Relaxed structures: F-43m AlAs(110) on I4/mmm Ba2ZnN2(001)

3 cells of AlAs(110) on 4 of Ba2ZnN2(001), with [001] along [1-10]; the film is strained by +3.5% and −2.5% in the plane and −0.8% along its normal. The learned potential PET-MAD placed the film on the substrate, for up to three pairs of terminations. DFT then relaxed up to 6 Å on each side of the interface, with the rest of the substrate held and the rest of the film rigid, and the same atoms of each slab alone.

The interface (27 Al, 27 As, 32 Ba, 32 N and 16 Zn atoms), relaxed in r2SCAN+rVV10:
134
Lattice="4.1458 4.1458 0 -8.2916 8.2916 0 0 0 57.6" pbc="T T F"
Ba -4.135 4.144 7.264
Ba 0.011 4.144 7.264
Ba -8.281 8.29 7.264
Ba -4.135 8.29 7.264
N -2.063 2.071 7.651
N -6.208 6.216 7.651
N -2.063 6.216 7.651
N -6.208 10.362 7.651
Zn -2.07 2.073 9.457
Zn -6.216 6.219 9.457
Zn -2.07 6.219 9.457
Zn -6.216 10.364 9.457
N -2.077 2.079 11.274
N 2.069 2.079 11.274
N -6.223 6.224 11.274
N -2.077 6.224 11.274
Ba -0.003 4.145 11.415
Ba 4.143 4.145 11.415
Ba -4.149 8.291 11.415
Ba -0.003 8.291 11.415
Ba -2.073 2.073 13.848
Ba 2.073 2.073 13.848
Ba -6.219 6.219 13.848
Ba -2.073 6.219 13.848
N 0 0 14.03
N -4.146 4.146 14.03
N 0 4.146 14.03
N -4.146 8.291 14.03
Zn 0 0 15.854
Zn -4.146 4.146 15.854
Zn 0 4.146 15.854
Zn -4.146 8.291 15.854
N 0 0 17.678
N -4.146 4.146 17.678
N 0 4.146 17.678
N -4.146 8.291 17.678
Ba -2.073 2.073 17.86
Ba 2.073 2.073 17.86
Ba -6.219 6.219 17.86
Ba -2.073 6.219 17.86
Ba 0 0 20.306
Ba -4.146 4.146 20.306
Ba 0 4.146 20.306
Ba -4.146 8.292 20.306
N -2.073 2.073 20.487
N 2.073 2.073 20.487
N -6.219 6.219 20.487
N -2.073 6.219 20.487
Zn -2.073 2.073 22.311
Zn 2.073 2.073 22.311
Zn -6.219 6.219 22.311
Zn -2.073 6.219 22.311
N -2.073 2.073 24.136
N 2.073 2.073 24.136
N -6.219 6.219 24.136
N -2.073 6.219 24.136
Ba 0 0 24.317
Ba -4.146 4.146 24.317
Ba 0 4.146 24.317
Ba -4.146 8.291 24.317
Ba 2.043 2.06 26.784
Ba -2.101 6.203 26.793
Ba 2.044 6.212 26.828
Ba -2.1 10.35 26.813
N -4.071 4.147 26.904
N 0.086 4.157 26.896
N -8.216 8.296 26.885
N -4.053 8.3 26.87
Zn -0.133 4.11 28.71
Zn 3.991 4.101 28.696
Zn -4.288 8.246 28.679
Zn -0.16 8.237 28.718
N -0.559 3.986 30.448
N 3.603 4.044 30.441
N -4.719 8.148 30.411
N -0.578 8.183 30.46
Ba 1.887 1.968 30.884
Ba -2.273 6.104 30.947
Ba -2.232 10.289 31.006
Ba 1.999 6.163 31.123
As 0.546 1.625 34.018
As -2.187 4.385 34.008
As -4.917 7.181 33.982
Al 0.005 3.826 34.791
Al -5.554 9.327 34.831
Al -2.796 6.54 34.885
Al -0.332 0.713 36.135
Al -3.105 3.493 36.126
Al -5.844 6.263 36.103
As 1.38 5.203 36.214
As -1.392 7.965 36.226
As -4.146 10.717 36.212
As 0.667 1.721 38.163
Al 0.329 4.149 38.2
As -2.098 4.485 38.162
Al -2.438 6.915 38.209
As -4.866 7.247 38.161
Al -5.194 9.675 38.2
Al -0.348 0.707 40.168
Al -3.112 3.471 40.168
As 1.37 5.188 40.167
Al -5.876 6.234 40.168
As -1.394 7.952 40.167
As -4.157 10.716 40.167
As 0.679 1.734 42.156
Al 0.343 4.162 42.156
As -2.085 4.497 42.156
Al -2.421 6.925 42.156
As -4.848 7.261 42.156
Al -5.185 9.689 42.156
Al -0.348 0.707 44.145
Al -3.112 3.471 44.145
As 1.37 5.188 44.145
Al -5.876 6.234 44.145
As -1.394 7.952 44.145
As -4.157 10.716 44.145
As 0.66 1.712 46.148
Al 0.333 4.149 46.113
As -2.104 4.476 46.148
Al -2.431 6.913 46.113
As -4.867 7.24 46.148
Al -5.195 9.677 46.113
As 1.38 5.194 48.101
As -1.384 7.957 48.101
As -4.147 10.721 48.101
Al -0.333 0.715 48.21
Al -3.097 3.478 48.21
Al -5.861 6.242 48.21
Al 0.034 3.857 49.611
Al -2.73 6.62 49.611
Al -5.494 9.384 49.611
As 0.57 1.627 50.302
As -2.194 4.391 50.302
As -4.958 7.154 50.302

The strained slab of F-43m AlAs(110) alone (27 Al and 27 As atoms), relaxed in r2SCAN+rVV10:
54
Lattice="4.1458 4.1458 0 -8.2916 8.2916 0 0 0 30.24" pbc="T T F"
As 0.548 1.609 6.976
As -2.216 4.372 6.976
As -4.979 7.136 6.976
Al 0.013 3.84 7.664
Al -2.751 6.603 7.664
Al -5.515 9.367 7.665
Al -0.354 0.699 9.068
Al -3.117 3.462 9.068
Al -5.881 6.226 9.068
As 1.36 5.177 9.173
As -1.404 7.941 9.173
As -4.168 10.705 9.173
As 0.644 1.701 11.128
As -2.119 4.465 11.128
As -4.883 7.229 11.128
Al 0.318 4.138 11.161
Al -2.446 6.902 11.161
Al -5.21 9.666 11.161
Al -0.367 0.692 13.13
Al -3.131 3.455 13.13
As 1.351 5.173 13.13
Al -5.895 6.219 13.13
As -1.413 7.937 13.13
As -4.176 10.701 13.13
As 0.66 1.718 15.119
Al 0.324 4.146 15.119
As -2.104 4.482 15.119
Al -2.44 6.91 15.119
As -4.867 7.246 15.119
Al -5.204 9.674 15.119
Al -0.367 0.692 17.108
Al -3.131 3.455 17.108
As 1.351 5.173 17.107
Al -5.895 6.219 17.108
As -1.413 7.937 17.107
As -4.176 10.701 17.107
As 0.641 1.697 19.111
Al 0.314 4.134 19.076
As -2.123 4.461 19.111
Al -2.45 6.898 19.076
As -4.886 7.225 19.111
Al -5.214 9.662 19.076
As 1.361 5.178 21.063
As -1.402 7.942 21.063
As -4.166 10.706 21.063
Al -0.352 0.699 21.172
Al -3.116 3.463 21.172
Al -5.88 6.227 21.172
Al 0.015 3.841 22.574
Al -2.749 6.605 22.574
Al -5.513 9.369 22.574
As 0.551 1.611 23.265
As -2.213 4.375 23.265
As -4.977 7.139 23.265
